Relaxed surfaces of LaNiP (P63/mmc)

Miller indices refer to the conventional cell with roughly a = 4.0 Å, c = 8.0 Å. A slab's termination, or an adsorbate's site, needn't be the most stable one. Unless it was free, the lattice is the bulk crystal's, which may come from another functional.

A (10-12) slab (6 La, 6 Ni and 6 P atoms), relaxed in RPBE:
18
Lattice="4.0631 0 0 0 10.86 0 0 0 21.8932" pbc="T T F"
P 2.032 3.991 7.981
Ni 0 9.296 8.147
La 0 6.174 8.186
La 2.032 0.936 8.416
P 2.032 8.576 8.591
Ni 0 3.119 8.691
Ni 2.032 7.149 10.452
P 0 1.682 10.588
La 2.032 4.019 10.947
La 0 9.449 10.947
P 0 6.356 11.305
Ni 2.032 0.89 11.442
Ni 0 4.919 13.202
P 2.032 10.322 13.302
La 2.032 7.103 13.477
La 0 1.865 13.707
Ni 0 9.602 13.747
P 2.032 4.047 13.913

A (10-12) slab with C added as an adsorbate (1 C, 12 La, 12 Ni and 12 P atoms), relaxed in RPBE with the first 20 atoms held:
37
Lattice="8.1262 0 0 0 10.86 0 0 0 21.8932" pbc="T T F"
P 2.032 3.991 6.731
P 6.095 3.991 6.731
La 0 6.174 6.936
La 4.063 6.174 6.936
Ni 0 9.296 6.897
Ni 4.063 9.296 6.897
La 2.032 0.936 7.166
La 6.095 0.936 7.166
P 2.032 8.576 7.341
P 6.095 8.576 7.341
Ni 0 3.119 7.441
Ni 4.063 3.119 7.441
Ni 2.032 7.149 9.202
Ni 6.095 7.149 9.202
P 0 1.682 9.338
P 4.063 1.682 9.338
La 2.032 4.019 9.697
La 6.095 4.019 9.697
La 0 9.449 9.697
La 4.063 9.449 9.697
Ni 2.032 0.961 10.043
P 4.069 6.339 10.044
P 8.12 6.339 10.044
Ni 6.095 0.9 10.209
Ni 4.069 4.838 11.924
Ni 8.12 4.838 11.924
P 2.031 10.806 11.974
P 6.095 10.25 12.064
La 2.031 6.806 12.309
La 6.095 7.144 12.255
La 4.148 1.874 12.512
La 8.041 1.874 12.512
P 2.031 3.877 12.635
Ni 0.163 9.493 12.568
Ni 3.9 9.493 12.568
P 6.095 4.084 12.703
C 2.032 9.236 12.839

A (10-12) slab with C added as an adsorbate (1 C, 12 La, 12 Ni and 12 P atoms), relaxed in RPBE with the first 20 atoms held:
37
Lattice="8.1262 0 0 0 10.86 0 0 0 21.8932" pbc="T T F"
P 2.032 3.991 6.731
P 6.095 3.991 6.731
La 0 6.174 6.936
La 4.063 6.174 6.936
Ni 0 9.296 6.897
Ni 4.063 9.296 6.897
La 2.032 0.936 7.166
La 6.095 0.936 7.166
P 2.032 8.576 7.341
P 6.095 8.576 7.341
Ni 0 3.119 7.441
Ni 4.063 3.119 7.441
Ni 2.032 7.149 9.202
Ni 6.095 7.149 9.202
P 0 1.682 9.338
P 4.063 1.682 9.338
La 2.032 4.019 9.697
La 6.095 4.019 9.697
La 0 9.449 9.697
La 4.063 9.449 9.697
P 4.063 6.329 9.989
P 0 6.352 10.007
Ni 2.037 0.907 10.207
Ni 6.089 0.907 10.207
Ni 4.063 4.778 11.903
Ni 0 5.347 12.134
P 1.943 10.338 12.068
P 6.183 10.338 12.068
La 0 1.842 12.441
La 2.342 7.132 12.41
La 5.784 7.132 12.41
Ni 0 9.111 12.445
La 4.063 1.882 12.488
Ni 4.063 9.725 12.496
P 1.99 4.054 12.635
P 6.136 4.054 12.635
C 0 7.246 12.578

A (10-12) slab with C added as an adsorbate (1 C, 12 La, 12 Ni and 12 P atoms), relaxed in RPBE with the first 20 atoms held:
37
Lattice="8.1262 0 0 0 10.86 0 0 0 21.8932" pbc="T T F"
P 2.032 3.991 6.731
P 6.095 3.991 6.731
La 0 6.174 6.936
La 4.063 6.174 6.936
Ni 0 9.296 6.897
Ni 4.063 9.296 6.897
La 2.032 0.936 7.166
La 6.095 0.936 7.166
P 2.032 8.576 7.341
P 6.095 8.576 7.341
Ni 0 3.119 7.441
Ni 4.063 3.119 7.441
Ni 2.032 7.149 9.202
Ni 6.095 7.149 9.202
P 0 1.682 9.338
P 4.063 1.682 9.338
La 2.032 4.019 9.697
La 6.095 4.019 9.697
La 0 9.449 9.697
La 4.063 9.449 9.697
P 4.063 6.343 10.041
P 0 6.343 10.053
Ni 2.036 0.943 10.156
Ni 6.09 0.943 10.156
Ni 0 4.859 11.935
Ni 4.063 4.875 11.925
P 1.987 10.415 11.974
P 6.139 10.415 11.974
La 2.011 7.091 12.415
La 6.115 7.091 12.415
Ni 4.063 9.703 12.443
La 0 1.867 12.468
La 4.063 1.885 12.488
P 2.041 4.036 12.65
P 6.085 4.036 12.65
Ni 0 9.582 12.665
C 0 7.956 13.283

A (10-12) slab with C added as an adsorbate (1 C, 12 La, 12 Ni and 12 P atoms), relaxed in RPBE with the first 20 atoms held:
37
Lattice="8.1262 0 0 0 10.86 0 0 0 21.8932" pbc="T T F"
P 2.032 3.991 6.731
P 6.095 3.991 6.731
La 0 6.174 6.936
La 4.063 6.174 6.936
Ni 0 9.296 6.897
Ni 4.063 9.296 6.897
La 2.032 0.936 7.166
La 6.095 0.936 7.166
P 2.032 8.576 7.341
P 6.095 8.576 7.341
Ni 0 3.119 7.441
Ni 4.063 3.119 7.441
Ni 2.032 7.149 9.202
Ni 6.095 7.149 9.202
P 0 1.682 9.338
P 4.063 1.682 9.338
La 2.032 4.019 9.697
La 6.095 4.019 9.697
La 0 9.449 9.697
La 4.063 9.449 9.697
P 4.071 6.351 10.05
P 0 6.353 10.054
Ni 2.022 0.929 10.168
Ni 6.089 0.91 10.202
C 1.82 10.688 11.636
Ni 4.069 4.867 11.936
Ni 8.122 4.88 11.943
P 6.288 10.285 12.003
La 2.073 7.01 12.24
La 6.113 7.03 12.271
La 4.015 1.738 12.435
La 0.033 1.879 12.511
Ni 0.295 9.735 12.521
P 6.075 3.967 12.646
P 2.048 4.023 12.679
Ni 4.415 9.335 12.678
P 2.43 10.02 13.201

A (10-12) slab (12 La, 12 Ni and 12 P atoms), relaxed in RPBE with the first 20 atoms held:
36
Lattice="8.1262 0 0 0 10.86 0 0 0 21.8932" pbc="T T F"
P 2.032 3.991 6.731
P 6.095 3.991 6.731
La 0 6.174 6.936
La 4.063 6.174 6.936
Ni 0 9.296 6.897
Ni 4.063 9.296 6.897
La 2.032 0.936 7.166
La 6.095 0.936 7.166
P 2.032 8.576 7.341
P 6.095 8.576 7.341
Ni 0 3.119 7.441
Ni 4.063 3.119 7.441
Ni 2.032 7.149 9.202
Ni 6.095 7.149 9.202
P 0 1.682 9.338
P 4.063 1.682 9.338
La 2.032 4.019 9.697
La 6.095 4.019 9.697
La 0 9.449 9.697
La 4.063 9.449 9.697
P 0 6.358 10.054
P 4.063 6.358 10.054
Ni 2.032 0.89 10.192
Ni 6.095 0.89 10.192
Ni 0 4.919 11.949
Ni 4.063 4.919 11.949
P 2.032 10.31 12.038
P 6.095 10.311 12.041
La 2.032 7.094 12.226
La 6.095 7.093 12.226
La 0 1.867 12.447
La 4.063 1.867 12.447
Ni 0 9.613 12.518
Ni 4.063 9.613 12.518
P 2.032 4.047 12.663
P 6.095 4.047 12.663
